Relaxed structures: R-3m RbNdS2(10-14) on Fm-3m Li2Te(110)

3 cells of RbNdS2(10-14) on 4 of Li2Te(110), with [20-2-1] along [1-10]; the film is strained by +3.0% and +1.4% in the plane and −0.7% along its normal. The learned potential PET-MAD placed the film on the substrate, for up to three pairs of terminations. DFT then relaxed up to 6 Å on each side of the interface, with the rest of the substrate held and the rest of the film rigid, and the same atoms of each slab alone.

The interface (64 Li, 18 Nd, 18 Rb, 36 S and 32 Te atoms), relaxed in r2SCAN+rVV10:
168
Lattice="9.1698 0 0 0 12.968 0 0 0 48" pbc="T T F"
Te 2.301 3.242 6.809
Te 6.886 3.242 6.809
Te 2.301 9.726 6.809
Te 6.886 9.726 6.809
Li 0.009 1.809 6.981
Li 4.594 1.809 6.981
Li 0.006 4.674 6.983
Li 4.591 4.674 6.983
Li 0.009 8.293 6.981
Li 4.594 8.293 6.981
Li 0.006 11.158 6.983
Li 4.591 11.158 6.983
Te 0.003 0 9.07
Te 4.587 0 9.07
Li 2.294 1.647 9.087
Li 6.878 1.647 9.087
Li 2.293 4.837 9.082
Li 6.878 4.837 9.082
Te 0.003 6.484 9.07
Te 4.587 6.484 9.07
Li 2.294 8.131 9.087
Li 6.878 8.131 9.087
Li 2.293 11.321 9.082
Li 6.878 11.321 9.082
Li 0 1.621 11.377
Li 4.585 1.621 11.377
Te 2.292 3.242 11.377
Te 6.877 3.242 11.377
Li 0 4.863 11.377
Li 4.585 4.863 11.377
Li 0 8.105 11.377
Li 4.585 8.105 11.377
Te 2.292 9.726 11.377
Te 6.877 9.726 11.377
Li 0 11.347 11.377
Li 4.585 11.347 11.377
Te 0 0 13.669
Te 4.585 0 13.669
Li 2.292 1.621 13.669
Li 6.877 1.621 13.669
Li 2.292 4.863 13.669
Li 6.877 4.863 13.669
Te 0 6.484 13.669
Te 4.585 6.484 13.669
Li 2.292 8.105 13.669
Li 6.877 8.105 13.669
Li 2.292 11.347 13.669
Li 6.877 11.347 13.669
Li 0 1.621 15.962
Li 4.585 1.621 15.962
Te 2.292 3.242 15.962
Te 6.877 3.242 15.962
Li 0 4.863 15.962
Li 4.585 4.863 15.962
Li 0 8.105 15.962
Li 4.585 8.105 15.962
Te 2.292 9.726 15.962
Te 6.877 9.726 15.962
Li 0 11.347 15.962
Li 4.585 11.347 15.962
Te 0 0 18.254
Te 4.585 0 18.254
Li 2.292 1.621 18.254
Li 6.877 1.621 18.254
Li 2.292 4.863 18.254
Li 6.877 4.863 18.254
Te 0 6.484 18.254
Te 4.585 6.484 18.254
Li 2.292 8.105 18.254
Li 6.877 8.105 18.254
Li 2.292 11.347 18.254
Li 6.877 11.347 18.254
Li 4.598 8.215 20.38
Te 2.248 9.727 20.438
Li 4.597 11.239 20.381
Li 9.122 8.104 20.452
Te 6.892 9.727 20.504
Li 9.124 11.349 20.453
Li 0.002 1.647 20.598
Li 4.577 1.63 20.589
Li 0 4.837 20.597
Li 4.579 4.856 20.588
Te 2.312 3.244 20.84
Te 6.85 3.242 20.794
Te 4.556 6.759 22.61
Li 2.218 8.088 22.555
Li 2.22 11.347 22.581
Te 4.555 12.697 22.61
Te 9.167 6.57 22.672
Te 0.001 12.881 22.671
Li 6.902 8.296 22.928
Li 6.902 11.162 22.928
Li 2.359 1.26 23.217
Li 6.807 1.259 23.153
Li 2.359 5.221 23.199
Li 6.804 5.23 23.152
S 6.517 9.736 25.082
Rb 0.052 3.259 25.356
S 6.554 1.169 25.621
S 6.554 5.34 25.623
Nd 4.668 7.526 25.662
Nd 4.671 11.95 25.662
S 2.706 1.172 25.842
S 2.707 5.336 25.844
Rb 0.04 7.644 25.829
S 2.751 9.74 25.798
Rb 0.036 11.841 25.835
Nd 4.719 3.256 25.913
S 4.593 7.572 28.5
S 4.593 11.908 28.501
S 4.573 3.255 28.614
Nd 2.624 1.087 28.705
Nd 2.623 5.424 28.704
Nd 2.697 9.739 28.686
Rb 7.236 9.744 28.657
Rb 7.263 1.115 28.755
Rb 7.264 5.404 28.755
S 0.727 3.257 28.898
S 0.745 7.597 28.937
S 0.746 11.886 28.938
S 2.674 1.065 31.562
S 2.674 5.388 31.562
S 2.674 9.711 31.562
Nd 0.71 3.279 31.761
Rb 5.292 3.284 31.764
Nd 0.71 7.602 31.761
Rb 5.292 7.606 31.764
Nd 0.71 11.925 31.761
Rb 5.292 11.929 31.764
S 7.913 1.177 31.964
S 7.913 5.5 31.964
S 7.913 9.822 31.964
S 0.7 3.227 34.608
S 0.7 7.549 34.608
S 0.7 11.872 34.608
Rb 3.318 1.122 34.81
Nd 7.906 1.118 34.807
Rb 3.318 5.445 34.81
Nd 7.906 5.44 34.807
Rb 3.318 9.768 34.81
Nd 7.906 9.763 34.807
S 5.939 3.338 35.01
S 5.939 7.661 35.01
S 5.939 11.983 35.01
S 7.821 1.142 37.741
S 7.821 5.464 37.741
S 7.821 9.787 37.741
Rb 1.25 3.298 37.903
Nd 5.889 3.303 37.931
Rb 1.25 7.621 37.903
Nd 5.889 7.625 37.931
Rb 1.25 11.943 37.903
Nd 5.889 11.948 37.931
S 3.883 1.141 38.047
S 3.883 5.464 38.047
S 3.883 9.787 38.047
Nd 3.678 1.142 40.83
S 5.686 3.305 40.796
Nd 3.678 5.464 40.83
S 5.686 7.628 40.796
Nd 3.678 9.787 40.83
S 5.686 11.95 40.796
Rb 8.366 1.143 41.112
S 1.87 3.3 41.126
Rb 8.366 5.465 41.112
S 1.87 7.623 41.126
Rb 8.366 9.788 41.112
S 1.87 11.946 41.126

The strained slab of R-3m RbNdS2(10-14) alone (18 Nd, 18 Rb and 36 S atoms), relaxed in r2SCAN+rVV10:
72
Lattice="9.1698 0 0 0 12.968 0 0 0 28.8" pbc="T T F"
S 6.463 1.095 6.646
Rb 0.034 3.256 6.603
S 6.463 5.418 6.646
Rb 0.032 7.58 6.602
S 6.463 9.74 6.646
Rb 0.032 11.901 6.602
S 2.71 1.094 6.978
Nd 4.684 3.256 6.995
S 2.71 5.416 6.978
Nd 4.683 7.579 6.995
S 2.71 9.739 6.978
Nd 4.683 11.901 6.995
S 4.498 3.255 9.706
S 4.498 7.577 9.706
S 4.498 11.9 9.706
Nd 2.526 1.093 9.807
Rb 7.185 1.098 9.833
Nd 2.526 5.416 9.807
Rb 7.185 5.42 9.833
Nd 2.526 9.738 9.807
Rb 7.187 9.743 9.832
S 0.629 3.256 10.001
S 0.629 7.578 10.001
S 0.629 11.901 10.001
S 2.53 1.06 12.677
S 2.53 5.383 12.677
S 2.53 9.706 12.677
Nd 0.567 3.274 12.877
Rb 5.149 3.279 12.88
Nd 0.567 7.597 12.877
Rb 5.149 7.602 12.88
Nd 0.567 11.92 12.877
Rb 5.149 11.925 12.88
S 7.769 1.172 13.079
S 7.769 5.495 13.079
S 7.769 9.817 13.079
S 0.557 3.222 15.724
S 0.557 7.545 15.724
S 0.557 11.867 15.724
Rb 3.175 1.118 15.926
Nd 7.763 1.113 15.923
Rb 3.175 5.441 15.926
Nd 7.763 5.436 15.923
Rb 3.175 9.763 15.926
Nd 7.763 9.758 15.923
S 5.796 3.333 16.126
S 5.796 7.656 16.126
S 5.796 11.979 16.126
S 7.678 1.137 18.857
S 7.678 5.46 18.857
S 7.678 9.782 18.857
Rb 1.106 3.293 19.019
Nd 5.745 3.298 19.047
Rb 1.106 7.616 19.019
Nd 5.745 7.621 19.047
Rb 1.106 11.939 19.019
Nd 5.745 11.943 19.047
S 3.74 1.137 19.163
S 3.74 5.459 19.163
S 3.74 9.782 19.163
Nd 3.535 1.137 21.946
S 5.542 3.3 21.912
Nd 3.535 5.46 21.946
S 5.542 7.623 21.912
Nd 3.535 9.782 21.946
S 5.542 11.946 21.912
Rb 8.222 1.138 22.228
S 1.727 3.296 22.242
Rb 8.222 5.461 22.228
S 1.727 7.618 22.242
Rb 8.222 9.783 22.228
S 1.727 11.941 22.242
